Relaxed structures from a DFT study of CH3NCH2 adsorbed on Si-terminated tetragonal MoSi2(112)

They can include metastable forms and reference structures, such as a clean host or a free molecule. Learned potentials proposed many of the starting structures, and made any amorphous part.

A slab (C2H5Mo24NSi60), relaxed in rev-vdW-DF2 with the first 48 atoms held:
92
Lattice="12.8556 0 0 -3.222 9.6417 0 0 0 25" pbc="T T F"
Si 3.178 3.18 6
Si 9.606 3.18 6
Si -0.039 6.394 6
Si 6.389 6.394 6
Si 3.172 9.608 6
Si 9.6 9.608 6
Si 5.609 2.397 6.673
Si 12.036 2.397 6.673
Si 2.392 5.611 6.673
Si 8.82 5.611 6.673
Si -0.825 8.825 6.673
Si 5.603 8.825 6.673
Mo 1.581 1.583 7.321
Mo 8.009 1.583 7.321
Mo 4.793 4.797 7.321
Mo 11.22 4.797 7.321
Mo 1.576 8.011 7.321
Mo 8.004 8.011 7.321
Si 3.982 0.769 7.968
Si 10.41 0.769 7.968
Si 0.765 3.983 7.968
Si 7.193 3.983 7.968
Si 3.977 7.197 7.968
Si 10.404 7.197 7.968
Si 3.196 3.199 8.641
Si 9.624 3.199 8.641
Si -0.02 6.413 8.641
Si 6.407 6.413 8.641
Si 3.191 9.627 8.641
Si 9.619 9.627 8.641
Mo 5.597 2.385 9.289
Mo 12.024 2.385 9.289
Mo 2.38 5.599 9.289
Mo 8.808 5.599 9.289
Mo -0.836 8.813 9.289
Mo 5.591 8.813 9.289
Si 1.57 1.571 9.937
Si 7.997 1.571 9.937
Si 4.781 4.785 9.937
Si 11.209 4.785 9.937
Si 1.564 7.999 9.937
Si 7.992 7.999 9.937
Si 4 0.787 10.609
Si 10.428 0.787 10.609
Si 0.784 4.001 10.609
Si 7.212 4.001 10.609
Si 3.995 7.215 10.609
Si 10.423 7.215 10.609
Mo -0.021 6.397 11.247
Mo 3.188 3.188 11.256
Mo 9.616 3.201 11.283
Mo 6.402 6.391 11.287
Mo 3.187 9.623 11.256
Mo 9.612 9.628 11.262
Si 5.607 2.413 11.844
Si 12.04 2.393 11.85
Si 2.4 5.602 11.849
Si -0.814 8.831 11.839
Si 8.789 5.63 11.912
Si 5.622 8.821 11.868
Si -1.587 4.796 12.63
Si 1.592 1.58 12.731
Si 8.004 1.597 12.672
Si 4.778 4.784 12.713
Si 1.558 8.001 12.716
Si 8.011 7.991 12.822
Mo -2.378 7.24 13.143
Mo 3.994 7.235 13.149
Mo 4.022 0.789 13.162
Mo 10.443 0.831 13.167
Mo 0.804 4.024 13.176
Mo 7.219 3.995 13.238
Si 3.22 3.208 13.846
Si -0.039 6.402 13.847
Si 3.197 9.585 13.836
Si 9.608 3.141 13.881
Si 6.306 6.608 13.895
Si 9.621 9.594 13.863
Si 5.711 2.296 14.319
Si -0.685 2.359 14.327
Si 2.34 5.761 14.339
Si -0.766 8.862 14.319
Si 9.31 5.442 14.388
Si 5.591 8.97 14.392
N 6.762 5.362 15.149
H 4.749 4.918 15.693
C 8.064 5.602 15.826
C 5.729 5.065 16.163
H 8.073 6.566 16.369
H 8.235 4.788 16.552
H 6.011 4.148 16.706
H 5.659 5.904 16.878

A slab (C2H5Mo24NSi60), relaxed in rev-vdW-DF2 with the first 48 atoms held:
92
Lattice="12.8556 0 0 -3.222 9.6417 0 0 0 25" pbc="T T F"
Si 3.178 3.18 6
Si 9.606 3.18 6
Si -0.039 6.394 6
Si 6.389 6.394 6
Si 3.172 9.608 6
Si 9.6 9.608 6
Si 5.609 2.397 6.673
Si 12.036 2.397 6.673
Si 2.392 5.611 6.673
Si 8.82 5.611 6.673
Si -0.825 8.825 6.673
Si 5.603 8.825 6.673
Mo 1.581 1.583 7.321
Mo 8.009 1.583 7.321
Mo 4.793 4.797 7.321
Mo 11.22 4.797 7.321
Mo 1.576 8.011 7.321
Mo 8.004 8.011 7.321
Si 3.982 0.769 7.968
Si 10.41 0.769 7.968
Si 0.765 3.983 7.968
Si 7.193 3.983 7.968
Si 3.977 7.197 7.968
Si 10.404 7.197 7.968
Si 3.196 3.199 8.641
Si 9.624 3.199 8.641
Si -0.02 6.413 8.641
Si 6.407 6.413 8.641
Si 3.191 9.627 8.641
Si 9.619 9.627 8.641
Mo 5.597 2.385 9.289
Mo 12.024 2.385 9.289
Mo 2.38 5.599 9.289
Mo 8.808 5.599 9.289
Mo -0.836 8.813 9.289
Mo 5.591 8.813 9.289
Si 1.57 1.571 9.937
Si 7.997 1.571 9.937
Si 4.781 4.785 9.937
Si 11.209 4.785 9.937
Si 1.564 7.999 9.937
Si 7.992 7.999 9.937
Si 4 0.787 10.609
Si 10.428 0.787 10.609
Si 0.784 4.001 10.609
Si 7.212 4.001 10.609
Si 3.995 7.215 10.609
Si 10.423 7.215 10.609
Mo 3.184 3.186 11.266
Mo 9.614 3.196 11.263
Mo -0.034 6.405 11.261
Mo 6.407 6.401 11.282
Mo 3.195 9.633 11.303
Mo 9.612 9.613 11.26
Si 5.629 2.373 11.843
Si 12.042 2.397 11.846
Si 8.822 5.61 11.849
Si 2.391 5.601 11.851
Si -0.822 8.819 11.854
Si 5.58 8.837 11.882
Si 1.573 1.579 12.717
Si 8.035 1.6 12.66
Si 4.765 4.81 12.707
Si 11.216 4.796 12.721
Si 1.549 8.001 12.677
Si 8.011 8.011 12.699
Mo 4.01 7.228 13.142
Mo 4.038 0.801 13.179
Mo 10.448 0.797 13.152
Mo 0.798 4.019 13.179
Mo 7.231 4.027 13.173
Mo -2.42 7.237 13.18
Si 3.111 3.231 13.863
Si 9.589 3.162 13.855
Si -0.071 6.435 13.866
Si 6.397 6.394 13.876
Si 9.568 9.633 13.857
Si 3.024 9.427 14.085
Si 11.996 2.509 14.319
Si 5.435 2.69 14.264
Si 8.913 5.611 14.332
Si 2.294 5.855 14.332
Si -0.91 9.043 14.34
Si 5.801 8.706 14.418
N 6.848 0.054 15.716
C 4.941 9.165 16.083
H 5.162 1.043 16.502
H 8.754 0.307 16.592
C 6.187 0.771 16.795
H 4.851 8.298 16.767
H 6.737 1.689 17.076
H 6.126 0.123 17.688

A slab (C2H5Mo24NSi60), relaxed in rev-vdW-DF2 with the first 48 atoms held:
92
Lattice="12.8556 0 0 -3.222 9.6417 0 0 0 25" pbc="T T F"
Si 3.178 3.18 6
Si 9.606 3.18 6
Si -0.039 6.394 6
Si 6.389 6.394 6
Si 3.172 9.608 6
Si 9.6 9.608 6
Si 5.609 2.397 6.673
Si 12.036 2.397 6.673
Si 2.392 5.611 6.673
Si 8.82 5.611 6.673
Si -0.825 8.825 6.673
Si 5.603 8.825 6.673
Mo 1.581 1.583 7.321
Mo 8.009 1.583 7.321
Mo 4.793 4.797 7.321
Mo 11.22 4.797 7.321
Mo 1.576 8.011 7.321
Mo 8.004 8.011 7.321
Si 3.982 0.769 7.968
Si 10.41 0.769 7.968
Si 0.765 3.983 7.968
Si 7.193 3.983 7.968
Si 3.977 7.197 7.968
Si 10.404 7.197 7.968
Si 3.196 3.199 8.641
Si 9.624 3.199 8.641
Si -0.02 6.413 8.641
Si 6.407 6.413 8.641
Si 3.191 9.627 8.641
Si 9.619 9.627 8.641
Mo 5.597 2.385 9.289
Mo 12.024 2.385 9.289
Mo 2.38 5.599 9.289
Mo 8.808 5.599 9.289
Mo -0.836 8.813 9.289
Mo 5.591 8.813 9.289
Si 1.57 1.571 9.937
Si 7.997 1.571 9.937
Si 4.781 4.785 9.937
Si 11.209 4.785 9.937
Si 1.564 7.999 9.937
Si 7.992 7.999 9.937
Si 4 0.787 10.609
Si 10.428 0.787 10.609
Si 0.784 4.001 10.609
Si 7.212 4.001 10.609
Si 3.995 7.215 10.609
Si 10.423 7.215 10.609
Mo 3.186 3.195 11.26
Mo 9.61 3.188 11.258
Mo -0.02 6.402 11.279
Mo 6.392 6.406 11.261
Mo 3.186 9.61 11.258
Mo 9.629 9.636 11.325
Si 5.614 2.394 11.852
Si 12.053 2.386 11.851
Si 2.391 5.613 11.85
Si 8.811 5.608 11.855
Si -0.836 8.84 11.873
Si 5.609 8.818 11.855
Si 1.609 1.601 12.666
Si 8.002 1.578 12.718
Si 4.789 4.795 12.713
Si 11.189 4.8 12.703
Si 1.586 8.007 12.714
Si 7.981 8.002 12.727
Mo 4.034 0.798 13.14
Mo 10.435 7.217 13.137
Mo 10.46 0.809 13.175
Mo 0.8 4.024 13.17
Mo 7.223 4.021 13.177
Mo 4.009 7.235 13.178
Si 3.169 3.157 13.855
Si 9.534 3.227 13.853
Si -0.037 6.36 13.869
Si 6.364 6.429 13.866
Si 3.157 9.635 13.854
Si 9.525 9.498 13.971
Si 5.574 2.496 14.335
Si 11.847 2.694 14.292
Si 2.51 5.586 14.333
Si 8.749 5.824 14.342
Si 5.544 9.01 14.343
Si -0.6 8.67 14.398
C 0.667 0.206 15.74
H 0.741 1.3 15.905
N -1.269 9.195 15.923
H 9.528 9.452 16.434
H 2.991 1.144 16.902
C 2.763 0.064 17.018
H 0.494 9.158 17.065
H -0.984 9.565 17.978

A slab (C2H5Mo24NSi60), relaxed in rev-vdW-DF2 with the first 48 atoms held:
92
Lattice="12.8556 0 0 -3.222 9.6417 0 0 0 25" pbc="T T F"
Si 3.178 3.18 6
Si 9.606 3.18 6
Si -0.039 6.394 6
Si 6.389 6.394 6
Si 3.172 9.608 6
Si 9.6 9.608 6
Si 5.609 2.397 6.673
Si 12.036 2.397 6.673
Si 2.392 5.611 6.673
Si 8.82 5.611 6.673
Si -0.825 8.825 6.673
Si 5.603 8.825 6.673
Mo 1.581 1.583 7.321
Mo 8.009 1.583 7.321
Mo 4.793 4.797 7.321
Mo 11.22 4.797 7.321
Mo 1.576 8.011 7.321
Mo 8.004 8.011 7.321
Si 3.982 0.769 7.968
Si 10.41 0.769 7.968
Si 0.765 3.983 7.968
Si 7.193 3.983 7.968
Si 3.977 7.197 7.968
Si 10.404 7.197 7.968
Si 3.196 3.199 8.641
Si 9.624 3.199 8.641
Si -0.02 6.413 8.641
Si 6.407 6.413 8.641
Si 3.191 9.627 8.641
Si 9.619 9.627 8.641
Mo 5.597 2.385 9.289
Mo 12.024 2.385 9.289
Mo 2.38 5.599 9.289
Mo 8.808 5.599 9.289
Mo -0.836 8.813 9.289
Mo 5.591 8.813 9.289
Si 1.57 1.571 9.937
Si 7.997 1.571 9.937
Si 4.781 4.785 9.937
Si 11.209 4.785 9.937
Si 1.564 7.999 9.937
Si 7.992 7.999 9.937
Si 4 0.787 10.609
Si 10.428 0.787 10.609
Si 0.784 4.001 10.609
Si 7.212 4.001 10.609
Si 3.995 7.215 10.609
Si 10.423 7.215 10.609
Mo 9.614 9.613 11.247
Mo 3.207 3.189 11.258
Mo 9.618 3.186 11.273
Mo -0.034 6.418 11.259
Mo 6.408 6.399 11.258
Mo 3.182 9.619 11.27
Si 8.823 5.619 11.845
Si 2.34 5.658 11.837
Si -0.822 8.832 11.85
Si 5.575 2.391 11.868
Si 12.034 2.395 11.873
Si 5.608 8.829 11.859
Si 1.598 1.576 12.614
Si 4.903 4.772 12.608
Si 8.023 1.566 12.737
Si 11.249 4.764 12.723
Si 8.02 7.991 12.74
Si 1.6 7.988 12.755
Mo 0.794 3.989 13.096
Mo 4.006 0.81 13.195
Mo 10.461 0.795 13.185
Mo 7.246 4.01 13.181
Mo -2.404 7.227 13.166
Mo 4.03 7.224 13.154
Si 9.644 9.547 13.819
Si 9.683 3.101 13.889
Si 0.024 6.25 13.9
Si 6.445 6.352 13.86
Si 3.217 9.551 13.873
Si 2.974 5.044 14.069
Si 5.794 2.296 14.31
Si 9.107 5.453 14.296
Si -0.503 8.597 14.296
Si 5.808 8.725 14.318
Si -0.346 2.191 14.474
Si 2.674 2.691 14.509
N 1.929 2.3 16.055
C 0.469 2.287 16.243
H 0.188 1.402 16.842
H 0.111 3.189 16.776
H 3.743 1.622 16.881
H 2.373 0.506 17.117
C 2.663 1.577 17.083
H 2.479 2.014 18.08

A slab (C2H5Mo24NSi60), relaxed in rev-vdW-DF2 with the first 48 atoms held:
92
Lattice="12.8556 0 0 -3.222 9.6417 0 0 0 25" pbc="T T F"
Si 3.178 3.18 6
Si 9.606 3.18 6
Si -0.039 6.394 6
Si 6.389 6.394 6
Si 3.172 9.608 6
Si 9.6 9.608 6
Si 5.609 2.397 6.673
Si 12.036 2.397 6.673
Si 2.392 5.611 6.673
Si 8.82 5.611 6.673
Si -0.825 8.825 6.673
Si 5.603 8.825 6.673
Mo 1.581 1.583 7.321
Mo 8.009 1.583 7.321
Mo 4.793 4.797 7.321
Mo 11.22 4.797 7.321
Mo 1.576 8.011 7.321
Mo 8.004 8.011 7.321
Si 3.982 0.769 7.968
Si 10.41 0.769 7.968
Si 0.765 3.983 7.968
Si 7.193 3.983 7.968
Si 3.977 7.197 7.968
Si 10.404 7.197 7.968
Si 3.196 3.199 8.641
Si 9.624 3.199 8.641
Si -0.02 6.413 8.641
Si 6.407 6.413 8.641
Si 3.191 9.627 8.641
Si 9.619 9.627 8.641
Mo 5.597 2.385 9.289
Mo 12.024 2.385 9.289
Mo 2.38 5.599 9.289
Mo 8.808 5.599 9.289
Mo -0.836 8.813 9.289
Mo 5.591 8.813 9.289
Si 1.57 1.571 9.937
Si 7.997 1.571 9.937
Si 4.781 4.785 9.937
Si 11.209 4.785 9.937
Si 1.564 7.999 9.937
Si 7.992 7.999 9.937
Si 4 0.787 10.609
Si 10.428 0.787 10.609
Si 0.784 4.001 10.609
Si 7.212 4.001 10.609
Si 3.995 7.215 10.609
Si 10.423 7.215 10.609
Mo 3.191 3.186 11.268
Mo 9.619 3.195 11.271
Mo -0.03 6.406 11.281
Mo 6.399 6.399 11.267
Mo 3.183 9.612 11.257
Mo 9.611 9.609 11.261
Si 8.8 5.644 11.832
Si -0.869 8.845 11.839
Si 5.612 2.401 11.851
Si 12.045 2.397 11.86
Si 2.373 5.604 11.87
Si 5.612 8.823 11.851
Si 11.257 4.78 12.648
Si 1.668 8.001 12.609
Si 1.613 1.563 12.734
Si 8.008 1.552 12.722
Si 4.799 4.783 12.735
Si 8.009 7.974 12.764
Mo 4.046 0.803 13.164
Mo 10.463 0.792 13.165
Mo 0.814 4.01 13.174
Mo 7.237 4.016 13.18
Mo 4.019 7.232 13.178
Mo 10.424 7.253 13.193
Si -3.191 9.559 13.842
Si 9.656 3.035 13.853
Si 3.224 3.143 13.87
Si 6.433 6.348 13.871
Si 3.229 9.584 13.859
Si 9.238 5.275 14.239
Si -0.288 8.44 14.167
Si -0.488 2.209 14.349
Si 5.797 2.322 14.325
Si 2.568 5.528 14.341
Si -0.227 6.062 14.32
Si 5.822 8.717 14.335
N 10.098 6.321 15.419
C -1.404 5.87 15.874
H 8.373 7.381 16.041
H -1.435 4.855 16.305
C 9.347 7.066 16.445
H -1.062 6.565 16.66
H 9.91 7.965 16.741
H 9.183 6.435 17.335
